Relaxed structures from a DFT study of CCHCHCHC(C)CHC adsorbed on Ru(0001) precovered with 3.9 O per nm²

They can include metastable forms and reference structures, such as a clean host or a free molecule. Learned potentials proposed many of the starting structures, and made any amorphous part.

A slab (C8H4O4Ru64), relaxed in rev-vdW-DF2 with the first 32 atoms held:
80
Lattice="10.8425 0 0 -5.4212 9.3898 0 0 0 22.5" pbc="T T F"
Ru 0 1.565 6
Ru 2.711 1.565 6
Ru 5.421 1.565 6
Ru 8.132 1.565 6
Ru -1.355 3.912 6
Ru 1.355 3.912 6
Ru 4.066 3.912 6
Ru 6.777 3.912 6
Ru -2.711 6.26 6
Ru 0 6.26 6
Ru 2.711 6.26 6
Ru 5.421 6.26 6
Ru -4.066 8.607 6
Ru -1.355 8.607 6
Ru 1.355 8.607 6
Ru 4.066 8.607 6
Ru 1.355 0.783 8.138
Ru 4.066 0.783 8.138
Ru 6.777 0.783 8.138
Ru 9.487 0.783 8.138
Ru 0 3.13 8.138
Ru 2.711 3.13 8.138
Ru 5.421 3.13 8.138
Ru 8.132 3.13 8.138
Ru -1.355 5.477 8.138
Ru 1.355 5.477 8.138
Ru 4.066 5.477 8.138
Ru 6.777 5.477 8.138
Ru -2.711 7.825 8.138
Ru 0 7.825 8.138
Ru 2.711 7.825 8.138
Ru 5.421 7.825 8.138
Ru -2.695 6.253 10.24
Ru -1.336 8.629 10.231
Ru 2.687 1.54 10.309
Ru 8.12 1.545 10.289
Ru 0.015 1.567 10.259
Ru 5.436 1.574 10.259
Ru -1.334 3.916 10.272
Ru 1.324 3.916 10.304
Ru 4.085 3.915 10.262
Ru 6.768 3.912 10.296
Ru -0.003 6.249 10.263
Ru 5.391 6.237 10.277
Ru 2.721 6.254 10.257
Ru -4.057 8.622 10.256
Ru 1.386 8.615 10.294
Ru 4.06 8.613 10.294
Ru -0.021 7.813 12.295
Ru 4.041 0.739 12.358
Ru 6.853 0.718 12.4
Ru 9.407 0.735 12.395
Ru 2.658 3.097 12.374
Ru 8.069 3.106 12.372
Ru 5.416 3.16 12.435
Ru 4.072 5.45 12.427
Ru 1.285 5.478 12.368
Ru 6.72 5.466 12.356
Ru 5.412 7.769 12.366
Ru -2.66 7.876 12.359
Ru 2.708 7.902 12.397
Ru 1.376 0.765 12.535
Ru 0.008 3.15 12.5
Ru -1.335 5.488 12.485
O 5.457 1.465 13.579
C -2.691 6.345 13.624
O 2.632 6.321 13.586
O -0.109 1.513 13.676
O 3.97 3.856 13.667
C -1.417 3.955 13.713
C -4.007 8.504 13.694
C 7.084 6.265 14.569
C 6.296 7.528 14.565
C 8.624 3.4 14.733
H 8.97 2.424 15.098
H 5.539 7.726 15.332
C 6.864 5.157 15.45
C 7.548 3.957 15.508
H 6.024 5.262 16.142
H 7.169 3.259 16.259

A slab (C8H4O4Ru64), relaxed in rev-vdW-DF2 with the first 32 atoms held:
80
Lattice="10.8425 0 0 -5.4212 9.3898 0 0 0 22.5" pbc="T T F"
Ru 0 1.565 6
Ru 2.711 1.565 6
Ru 5.421 1.565 6
Ru 8.132 1.565 6
Ru -1.355 3.912 6
Ru 1.355 3.912 6
Ru 4.066 3.912 6
Ru 6.777 3.912 6
Ru -2.711 6.26 6
Ru 0 6.26 6
Ru 2.711 6.26 6
Ru 5.421 6.26 6
Ru -4.066 8.607 6
Ru -1.355 8.607 6
Ru 1.355 8.607 6
Ru 4.066 8.607 6
Ru 1.355 0.783 8.138
Ru 4.066 0.783 8.138
Ru 6.777 0.783 8.138
Ru 9.487 0.783 8.138
Ru 0 3.13 8.138
Ru 2.711 3.13 8.138
Ru 5.421 3.13 8.138
Ru 8.132 3.13 8.138
Ru -1.355 5.477 8.138
Ru 1.355 5.477 8.138
Ru 4.066 5.477 8.138
Ru 6.777 5.477 8.138
Ru -2.711 7.825 8.138
Ru 0 7.825 8.138
Ru 2.711 7.825 8.138
Ru 5.421 7.825 8.138
Ru -2.688 6.257 10.239
Ru -4.06 8.612 10.246
Ru -1.335 8.621 10.245
Ru 0.013 1.567 10.296
Ru 2.692 1.564 10.281
Ru 5.445 1.578 10.265
Ru 8.111 1.557 10.293
Ru -1.339 3.915 10.26
Ru 1.344 3.909 10.278
Ru 4.086 3.91 10.265
Ru 6.779 3.911 10.299
Ru 5.396 6.249 10.281
Ru -0.012 6.257 10.283
Ru 2.728 6.265 10.265
Ru 1.381 8.61 10.273
Ru 4.057 8.604 10.295
Ru 9.474 0.774 12.326
Ru 4.035 0.77 12.352
Ru 6.805 0.79 12.445
Ru 0.024 3.121 12.43
Ru 2.596 3.062 12.398
Ru 5.441 3.138 12.436
Ru 8.091 3.09 12.383
Ru 1.312 5.462 12.363
Ru 4.063 5.475 12.421
Ru 6.728 5.476 12.358
Ru -0.031 7.81 12.356
Ru 2.749 7.834 12.444
Ru 5.4 7.793 12.378
Ru -2.659 7.887 12.354
Ru 1.352 0.785 12.453
Ru -1.33 5.479 12.484
O 5.378 1.534 13.632
O 3.98 3.858 13.599
O 2.662 6.219 13.633
C -2.675 6.361 13.617
O 1.317 8.569 13.631
C -1.361 3.903 13.706
C -4.042 8.57 13.697
C 7.102 6.296 14.565
C 6.305 7.554 14.559
C 8.65 3.394 14.734
H 8.962 2.417 15.127
H 5.54 7.724 15.324
C 6.897 5.184 15.445
C 7.579 3.982 15.498
H 6.064 5.286 16.147
H 7.195 3.293 16.256

A slab (C8H4O4Ru64), relaxed in rev-vdW-DF2 with the first 32 atoms held:
80
Lattice="10.8425 0 0 -5.4212 9.3898 0 0 0 22.5" pbc="T T F"
Ru 0 1.565 6
Ru 2.711 1.565 6
Ru 5.421 1.565 6
Ru 8.132 1.565 6
Ru -1.355 3.912 6
Ru 1.355 3.912 6
Ru 4.066 3.912 6
Ru 6.777 3.912 6
Ru -2.711 6.26 6
Ru 0 6.26 6
Ru 2.711 6.26 6
Ru 5.421 6.26 6
Ru -4.066 8.607 6
Ru -1.355 8.607 6
Ru 1.355 8.607 6
Ru 4.066 8.607 6
Ru 1.355 0.783 8.138
Ru 4.066 0.783 8.138
Ru 6.777 0.783 8.138
Ru 9.487 0.783 8.138
Ru 0 3.13 8.138
Ru 2.711 3.13 8.138
Ru 5.421 3.13 8.138
Ru 8.132 3.13 8.138
Ru -1.355 5.477 8.138
Ru 1.355 5.477 8.138
Ru 4.066 5.477 8.138
Ru 6.777 5.477 8.138
Ru -2.711 7.825 8.138
Ru 0 7.825 8.138
Ru 2.711 7.825 8.138
Ru 5.421 7.825 8.138
Ru -2.692 6.255 10.241
Ru -1.341 8.636 10.245
Ru 2.685 1.545 10.282
Ru 8.114 1.547 10.3
Ru 0.008 1.562 10.259
Ru 5.438 1.569 10.258
Ru -1.334 3.917 10.271
Ru 1.326 3.913 10.28
Ru 4.084 3.914 10.287
Ru 6.772 3.916 10.281
Ru -0.002 6.244 10.284
Ru 5.399 6.235 10.264
Ru 2.719 6.262 10.258
Ru -4.056 8.622 10.258
Ru 1.385 8.615 10.27
Ru 4.055 8.607 10.306
Ru 2.663 3.103 12.309
Ru 4.007 0.796 12.358
Ru 9.448 0.76 12.376
Ru 8.07 3.101 12.371
Ru 5.394 3.2 12.387
Ru 1.315 5.42 12.37
Ru 4.099 5.408 12.376
Ru 6.687 5.446 12.363
Ru -0.023 7.813 12.354
Ru 5.407 7.769 12.37
Ru -2.651 7.87 12.36
Ru 1.377 0.756 12.538
Ru 6.824 0.76 12.455
Ru -0.001 3.155 12.505
Ru -1.337 5.491 12.486
Ru 2.731 7.857 12.456
O 5.362 1.622 13.583
O 2.729 6.152 13.588
C -2.698 6.338 13.622
O -0.094 1.522 13.688
C -1.419 3.954 13.717
C -4.005 8.502 13.695
O 1.273 8.542 13.675
C 7.09 6.27 14.582
C 6.302 7.531 14.574
C 8.63 3.405 14.744
H 8.973 2.426 15.106
H 5.548 7.732 15.342
C 7.571 3.972 15.534
C 6.891 5.174 15.481
H 6.071 5.292 16.196
H 7.206 3.283 16.301

A slab (C8H4O4Ru64), relaxed in rev-vdW-DF2 with the first 32 atoms held:
80
Lattice="10.8425 0 0 -5.4212 9.3898 0 0 0 22.5" pbc="T T F"
Ru 0 1.565 6
Ru 2.711 1.565 6
Ru 5.421 1.565 6
Ru 8.132 1.565 6
Ru -1.355 3.912 6
Ru 1.355 3.912 6
Ru 4.066 3.912 6
Ru 6.777 3.912 6
Ru -2.711 6.26 6
Ru 0 6.26 6
Ru 2.711 6.26 6
Ru 5.421 6.26 6
Ru -4.066 8.607 6
Ru -1.355 8.607 6
Ru 1.355 8.607 6
Ru 4.066 8.607 6
Ru 1.355 0.783 8.138
Ru 4.066 0.783 8.138
Ru 6.777 0.783 8.138
Ru 9.487 0.783 8.138
Ru 0 3.13 8.138
Ru 2.711 3.13 8.138
Ru 5.421 3.13 8.138
Ru 8.132 3.13 8.138
Ru -1.355 5.477 8.138
Ru 1.355 5.477 8.138
Ru 4.066 5.477 8.138
Ru 6.777 5.477 8.138
Ru -2.711 7.825 8.138
Ru 0 7.825 8.138
Ru 2.711 7.825 8.138
Ru 5.421 7.825 8.138
Ru -2.69 6.254 10.236
Ru -1.33 8.621 10.227
Ru 0.008 1.563 10.256
Ru 2.675 1.559 10.291
Ru 5.445 1.581 10.293
Ru 8.114 1.557 10.286
Ru -1.333 3.917 10.275
Ru 1.334 3.899 10.305
Ru 4.08 3.91 10.257
Ru 6.774 3.91 10.28
Ru 5.388 6.242 10.28
Ru -0.016 6.265 10.284
Ru 2.726 6.266 10.267
Ru -4.06 8.617 10.257
Ru 1.38 8.605 10.259
Ru 4.055 8.604 10.308
Ru 4.031 0.773 12.3
Ru 6.721 5.469 12.345
Ru 6.763 0.849 12.39
Ru 9.458 0.763 12.365
Ru 2.672 3.073 12.371
Ru 5.473 3.078 12.398
Ru 8.049 3.088 12.389
Ru 1.302 5.458 12.373
Ru 4.05 5.489 12.427
Ru -0.04 7.846 12.35
Ru 2.75 7.832 12.449
Ru 5.409 7.771 12.382
Ru -2.651 7.868 12.355
Ru 1.357 0.777 12.541
Ru 0.008 3.146 12.507
Ru -1.338 5.497 12.485
O 4.078 3.813 13.591
C -2.704 6.341 13.617
O 1.294 8.678 13.6
O -0.109 1.523 13.705
C -1.409 3.967 13.72
O 2.622 6.211 13.655
C -3.99 8.516 13.694
C 7.085 6.275 14.576
C 6.304 7.543 14.566
C 8.654 3.428 14.763
H 9.006 2.454 15.131
H 5.55 7.749 15.334
C 7.586 3.989 15.544
C 6.889 5.182 15.478
H 6.064 5.294 16.187
H 7.229 3.303 16.318
